Relaxed structures from a DFT study of Sb on Te's site at the coherent twin boundary on (111) in CdTe (F-43m)

They can include metastable forms and reference structures, such as a clean host or a free molecule. Learned potentials proposed many of the starting structures, and made any amorphous part.

A guest at one site (Cd120SbTe119, charge -1), relaxed in r2SCAN:
240
Lattice="13.9106 -8.0313 0 0 16.0625 0 0 0 37.8799" pbc="T T T"
Cd 6.946 -4.01 -0.003
Cd 11.587 -4.039 0.011
Cd 4.62 0.017 0.011
Cd 2.324 3.993 0.011
Cd 6.966 4.022 -0.003
Cd 11.616 4.023 0.011
Cd 0 8.02 -0.003
Cd 9.292 8.048 0.011
Cd 2.296 12.054 0.011
Cd 0 0 0.103
Te 6.965 -4.02 2.834
Te 11.602 -3.999 2.842
Sb 0 0 2.834
Te 4.648 -0.016 2.842
Te 9.274 0 2.829
Te 2.31 4.033 2.842
Te 6.947 4.011 2.834
Te 11.573 4.015 2.842
Te 0.001 8.042 2.834
Te 4.637 8.032 2.829
Te 9.264 8.015 2.842
Te 2.338 12.047 2.842
Cd 2.231 -1.288 3.736
Cd 0.001 2.576 3.737
Cd 11.68 6.743 3.736
Cd 9.296 -5.366 3.752
Cd 6.96 -1.34 3.767
Cd 11.593 -1.334 3.767
Cd 4.616 2.665 3.752
Cd 9.27 2.675 3.767
Cd 2.319 6.698 3.767
Cd 6.952 6.691 3.766
Cd 0.001 10.733 3.752
Cd 4.642 10.706 3.767
Te 9.285 -5.36 6.608
Te 2.339 -1.349 6.616
Te 6.961 -1.345 6.617
Te 11.597 -1.329 6.617
Te 0.001 2.701 6.616
Te 4.627 2.672 6.608
Te 9.265 2.677 6.617
Te 2.315 6.702 6.617
Te 6.95 6.686 6.617
Te 11.573 6.682 6.616
Te 0.001 10.722 6.608
Te 4.647 10.708 6.617
Cd 11.615 -6.705 7.541
Cd 9.283 -2.683 7.548
Cd 2.297 1.326 7.541
Cd 6.945 1.335 7.548
Cd 11.595 1.35 7.548
Cd 4.629 5.348 7.548
Cd 2.317 9.382 7.548
Cd 6.967 9.367 7.548
Cd 0.001 13.412 7.541
Cd 4.639 -2.677 7.568
Cd 0.001 5.356 7.568
Cd 9.273 5.354 7.568
Te 11.593 -6.693 10.406
Te 4.642 -2.679 10.423
Te 9.277 -2.678 10.407
Te 2.318 1.339 10.406
Te 6.953 1.337 10.407
Te 11.592 1.342 10.407
Te 0.001 5.36 10.423
Te 4.635 5.353 10.407
Te 9.269 5.352 10.423
Te 2.319 9.373 10.407
Te 6.958 9.369 10.407
Te 0.001 13.387 10.406
Cd 9.278 -5.356 11.345
Cd 2.317 -1.337 11.343
Cd 6.961 -1.338 11.349
Cd 11.59 -1.333 11.35
Cd 0 2.675 11.343
Cd 4.633 2.675 11.346
Cd 9.271 2.673 11.349
Cd 2.321 6.698 11.35
Cd 6.951 6.693 11.35
Cd 11.595 6.694 11.343
Cd 0 10.713 11.346
Cd 4.64 10.704 11.349
Te 9.274 -5.354 14.194
Te 2.318 -1.338 14.194
Te 6.957 -1.337 14.198
Te 11.591 -1.337 14.198
Te 0 2.677 14.194
Te 4.637 2.678 14.194
Te 9.274 2.676 14.198
Te 2.32 6.694 14.198
Te 6.954 6.694 14.198
Te 11.593 6.693 14.194
Te 0 10.709 14.194
Te 4.637 10.707 14.198
Cd 6.956 -4.015 15.136
Cd 11.593 -4.016 15.135
Cd 0 0 15.136
Cd 4.636 0 15.135
Cd 9.274 0 15.142
Cd 2.318 4.015 15.135
Cd 6.955 4.016 15.136
Cd 11.593 4.017 15.135
Cd 0 8.032 15.136
Cd 4.637 8.032 15.142
Cd 9.275 8.031 15.135
Cd 2.319 12.048 15.135
Te 6.956 -4.015 17.981
Te 11.593 -4.016 17.981
Te 0 0 17.982
Te 4.637 0 17.981
Te 9.274 0 17.986
Te 2.318 4.016 17.981
Te 6.956 4.016 17.981
Te 11.592 4.016 17.981
Te 0 8.031 17.981
Te 4.637 8.031 17.986
Te 9.274 8.031 17.981
Te 2.319 12.047 17.981
Cd 11.592 -6.693 18.926
Cd 4.637 -2.677 18.926
Cd 9.274 -2.678 18.927
Cd 2.319 1.339 18.926
Cd 6.954 1.339 18.927
Cd 11.593 1.34 18.927
Cd 0 5.354 18.926
Cd 4.637 5.353 18.927
Cd 9.274 5.354 18.926
Cd 2.318 9.371 18.927
Cd 6.957 9.37 18.927
Cd 0 13.386 18.926
Te 11.592 -6.693 21.767
Te 4.637 -2.677 21.768
Te 9.274 -2.678 21.768
Te 2.319 1.339 21.768
Te 6.955 1.339 21.768
Te 11.593 1.339 21.768
Te 0 5.354 21.768
Te 4.637 5.354 21.768
Te 9.274 5.354 21.768
Te 2.318 9.37 21.768
Te 6.956 9.37 21.768
Te 0 13.385 21.767
Cd 9.274 -5.354 22.718
Cd 2.319 -1.339 22.716
Cd 6.956 -1.338 22.716
Cd 11.592 -1.338 22.716
Cd 0 2.677 22.716
Cd 4.637 2.677 22.718
Cd 9.274 2.677 22.716
Cd 2.319 6.693 22.716
Cd 6.955 6.693 22.716
Cd 11.592 6.693 22.716
Cd 0 10.709 22.718
Cd 4.637 10.708 22.716
Te 9.273 -5.354 25.555
Te 2.319 -1.339 25.553
Te 6.956 -1.338 25.553
Te 11.591 -1.338 25.553
Te 0 2.677 25.553
Te 4.638 2.677 25.555
Te 9.274 2.676 25.553
Te 2.32 6.693 25.553
Te 6.954 6.693 25.553
Te 11.592 6.692 25.553
Te 0 10.707 25.555
Te 4.637 10.707 25.553
Cd 6.953 -4.015 26.51
Cd 11.592 -4.015 26.511
Cd 0 0 26.512
Cd 4.637 -0.001 26.511
Cd 9.274 0 26.516
Cd 2.318 4.016 26.511
Cd 6.957 4.017 26.51
Cd 11.591 4.015 26.511
Cd 0 8.029 26.51
Cd 4.637 8.031 26.516
Cd 9.273 8.031 26.511
Cd 2.319 12.046 26.511
Te 6.95 -4.013 29.348
Te 11.591 -4.016 29.348
Te 0 0 29.349
Te 4.638 0.001 29.348
Te 2.319 4.015 29.348
Te 6.961 4.019 29.348
Te 11.593 4.015 29.348
Te 0 8.024 29.348
Te 9.273 8.032 29.348
Te 2.318 12.046 29.348
Te 9.274 0 29.355
Te 4.637 8.031 29.355
Cd 9.269 -5.352 30.3
Cd 2.319 -1.339 30.307
Cd 6.954 -1.337 30.312
Cd 11.592 -1.341 30.312
Cd 0 2.678 30.307
Cd 4.642 2.68 30.3
Cd 9.276 2.678 30.312
Cd 2.319 6.69 30.312
Cd 6.957 6.694 30.312
Cd 11.592 6.692 30.307
Cd 0 10.702 30.3
Cd 4.635 10.709 30.312
Te 9.265 -5.349 33.127
Te 2.317 -1.338 33.134
Te 6.951 -1.337 33.143
Te 11.593 -1.343 33.143
Te 0 2.675 33.134
Te 4.646 2.682 33.127
Te 9.277 2.68 33.143
Te 2.318 6.688 33.143
Te 6.96 6.694 33.143
Te 11.594 6.694 33.133
Te 0 10.698 33.127
Te 4.634 10.711 33.143
Cd 11.582 -6.687 34.09
Cd 4.63 -2.673 34.106
Cd 9.27 -2.678 34.099
Cd 2.329 1.344 34.09
Cd 6.957 1.342 34.099
Cd 11.594 1.335 34.099
Cd 0 5.346 34.106
Cd 4.641 5.354 34.099
Cd 9.281 5.358 34.106
Cd 2.317 9.367 34.099
Cd 6.954 9.373 34.099
Cd 0 13.374 34.09
Te 11.599 -6.696 36.905
Te 4.626 -2.671 36.935
Te 9.273 -2.679 36.928
Te 2.312 1.335 36.905
Te 6.954 1.341 36.928
Te 11.595 1.339 36.928
Te 0 5.342 36.935
Te 4.638 5.352 36.928
Te 9.285 5.361 36.935
Te 2.316 9.371 36.928
Te 6.958 9.372 36.928
Te 0 13.393 36.905
Cd 9.274 0 37.872
Cd 4.637 8.032 37.872

A guest at one site (Cd120SbTe119, charge -1), relaxed in r2SCAN:
240
Lattice="13.9106 -8.0313 0 0 16.0625 0 0 0 37.8799" pbc="T T T"
Te 6.955 -4.015 2.828
Te 11.592 -4.015 2.829
Te 0 0 2.827
Te 4.637 0 2.829
Te 9.274 0 2.825
Te 2.319 4.016 2.829
Te 6.957 4.016 2.828
Te 11.593 4.015 2.829
Te 0 8.03 2.828
Te 4.637 8.031 2.825
Te 9.274 8.032 2.829
Te 2.319 12.047 2.829
Cd 9.273 -5.353 3.781
Cd 2.319 -1.338 3.782
Cd 6.957 -1.337 3.781
Cd 11.591 -1.338 3.781
Cd 0 2.677 3.782
Cd 4.638 2.678 3.781
Cd 9.274 2.676 3.781
Cd 2.32 6.693 3.781
Cd 6.955 6.694 3.781
Cd 11.593 6.693 3.782
Cd 0 10.707 3.781
Cd 4.637 10.707 3.781
Te 9.273 -5.353 6.614
Te 2.319 -1.339 6.614
Te 6.959 -1.337 6.614
Te 11.59 -1.336 6.614
Te 0 2.678 6.614
Te 4.639 2.678 6.614
Te 9.274 2.674 6.614
Te 2.322 6.695 6.614
Te 6.953 6.694 6.614
Te 11.592 6.693 6.614
Te 0 10.707 6.614
Te 4.638 10.705 6.614
Cd 11.591 -6.692 7.576
Cd 4.64 -2.679 7.568
Cd 9.275 -2.678 7.581
Cd 2.321 1.34 7.576
Cd 6.955 1.339 7.581
Cd 11.593 1.34 7.581
Cd 0.001 5.358 7.568
Cd 4.637 5.354 7.581
Cd 9.271 5.353 7.568
Cd 2.318 9.371 7.581
Cd 6.957 9.37 7.581
Cd 0.001 13.384 7.576
Te 11.594 -6.694 10.408
Te 4.646 -2.682 10.401
Te 9.277 -2.679 10.416
Te 2.317 1.338 10.408
Te 6.952 1.337 10.416
Te 11.593 1.343 10.416
Te 9.265 5.349 10.401
Te 0 5.365 10.401
Te 4.634 5.352 10.416
Te 2.318 9.374 10.416
Te 6.959 9.368 10.416
Te 0 13.388 10.408
Cd 9.281 -5.358 11.38
Cd 2.329 -1.344 11.365
Cd 6.957 -1.342 11.373
Cd 11.594 -1.335 11.373
Cd 0 2.689 11.365
Cd 4.63 2.673 11.38
Cd 9.27 2.678 11.374
Cd 2.316 6.696 11.373
Cd 6.954 6.69 11.373
Cd 11.582 6.687 11.365
Cd 0 10.717 11.38
Cd 4.64 10.709 11.374
Te 9.284 -5.36 14.209
Te 2.312 -1.334 14.18
Te 6.953 -1.34 14.202
Te 11.595 -1.339 14.202
Te 0 2.669 14.179
Te 4.626 2.671 14.209
Te 9.273 2.68 14.202
Te 2.316 6.692 14.202
Te 6.957 6.691 14.202
Te 11.599 6.697 14.179
Te 0 10.721 14.209
Te 4.637 10.711 14.202
Cd 9.274 0 15.145
Cd 4.637 8.031 15.145
Cd 6.965 -4.021 15.15
Cd 11.615 -4.023 15.165
Cd 4.619 -0.016 15.165
Cd 2.296 4.009 15.164
Cd 6.945 4.01 15.15
Cd 11.587 4.039 15.165
Cd 0 8.043 15.15
Cd 9.291 8.015 15.165
Cd 2.324 12.07 15.165
Cd 0 0 15.258
Te 6.946 -4.01 17.988
Te 11.572 -4.015 17.996
Sb 0 0 17.988
Te 4.647 0.017 17.996
Te 9.274 0 17.982
Te 2.338 4.016 17.996
Te 6.964 4.021 17.988
Te 11.601 3.998 17.996
Te 0 8.02 17.988
Te 4.637 8.032 17.982
Te 9.263 8.048 17.996
Te 2.308 12.03 17.996
Cd 11.68 -6.743 18.891
Cd 4.615 -2.665 18.905
Cd 9.269 -2.675 18.921
Cd 2.231 1.288 18.89
Cd 6.96 1.341 18.921
Cd 11.592 1.333 18.921
Cd 0 5.329 18.905
Cd 4.641 5.357 18.921
Cd 9.295 5.367 18.905
Cd 2.318 9.365 18.921
Cd 6.951 9.372 18.921
Cd -0.001 13.487 18.891
Te 11.572 -6.681 21.771
Te 4.625 -2.671 21.762
Te 9.264 -2.676 21.771
Te 2.338 1.35 21.77
Te 6.961 1.346 21.771
Te 11.595 1.33 21.771
Te 0 5.341 21.762
Te 4.646 5.355 21.771
Te 9.285 5.361 21.762
Te 2.315 9.361 21.771
Te 6.949 9.377 21.771
Te 0 13.362 21.771
Cd 9.272 -5.354 22.717
Cd 11.595 -1.35 22.697
Cd 2.295 -1.325 22.692
Cd 6.944 -1.335 22.697
Cd 0 2.65 22.692
Cd 4.638 2.678 22.717
Cd 9.282 2.685 22.698
Cd 2.315 6.681 22.697
Cd 6.967 6.696 22.697
Cd 11.615 6.706 22.692
Cd 0 10.706 22.717
Cd 4.628 10.716 22.698
Te 9.266 -5.35 25.567
Te 2.318 -1.338 25.551
Te 6.952 -1.336 25.551
Te 11.591 -1.343 25.551
Te 0 2.676 25.551
Te 4.645 2.681 25.567
Te 9.277 2.678 25.551
Te 2.319 6.688 25.551
Te 6.958 6.695 25.551
Te 11.593 6.693 25.551
Te 0 10.699 25.567
Te 4.633 10.71 25.551
Cd 6.947 -4.011 26.499
Cd 11.594 -4.02 26.495
Cd 0 0 26.494
Cd 4.632 0 26.495
Cd 9.273 0 26.49
Cd 2.316 4.011 26.495
Cd 6.963 4.02 26.499
Cd 11.594 4.019 26.495
Cd 0 8.021 26.499
Cd 4.637 8.031 26.49
Cd 9.278 8.031 26.495
Cd 2.316 12.05 26.495
Te 0 0 29.35
Te 9.274 0 29.346
Te 4.637 8.031 29.346
Te 6.953 -4.014 29.353
Te 11.592 -4.016 29.35
Te 4.637 0 29.35
Te 2.318 4.015 29.35
Te 6.958 4.017 29.353
Te 11.592 4.016 29.35
Te 0 8.028 29.353
Te 9.274 8.031 29.35
Te 2.318 12.047 29.35
Cd 9.273 -5.354 30.289
Cd 2.318 -1.338 30.291
Cd 6.956 -1.336 30.292
Cd 11.59 -1.34 30.292
Cd 0 2.676 30.291
Cd 4.638 2.677 30.289
Cd 9.276 2.676 30.291
Cd 2.321 6.692 30.292
Cd 6.955 6.695 30.291
Cd 11.593 6.693 30.291
Cd 0 10.707 30.289
Cd 4.635 10.707 30.291
Te 9.274 -5.354 33.134
Te 2.318 -1.338 33.136
Te 6.956 -1.338 33.136
Te 11.592 -1.339 33.136
Te 0 2.677 33.136
Te 4.637 2.677 33.134
Te 9.274 2.677 33.136
Te 2.319 6.693 33.136
Te 6.955 6.693 33.136
Te 11.592 6.693 33.136
Te 0 10.708 33.134
Te 4.637 10.708 33.136
Cd 11.592 -6.692 34.08
Cd 4.637 -2.677 34.08
Cd 9.274 -2.678 34.08
Cd 2.319 1.339 34.08
Cd 6.955 1.339 34.08
Cd 11.593 1.339 34.08
Cd 0 5.354 34.08
Cd 4.637 5.353 34.08
Cd 9.274 5.354 34.08
Cd 2.318 9.37 34.08
Cd 6.956 9.37 34.08
Cd 0 13.385 34.08
Te 11.592 -6.693 36.922
Te 4.637 -2.677 36.921
Te 9.274 -2.678 36.921
Te 2.319 1.339 36.922
Te 6.955 1.339 36.921
Te 11.593 1.339 36.921
Te 0 5.354 36.921
Te 4.637 5.354 36.922
Te 9.274 5.354 36.921
Te 2.318 9.37 36.921
Te 6.956 9.37 36.921
Te 0 13.385 36.922
Cd 6.955 -4.015 37.871
Cd 11.593 -4.015 37.871
Cd 0 0 37.87
Cd 4.637 0 37.871
Cd 9.274 0 37.868
Cd 2.319 4.016 37.871
Cd 6.956 4.016 37.871
Cd 11.592 4.016 37.871
Cd 0 8.031 37.871
Cd 4.637 8.031 37.868
Cd 9.274 8.031 37.871
Cd 2.319 12.047 37.871
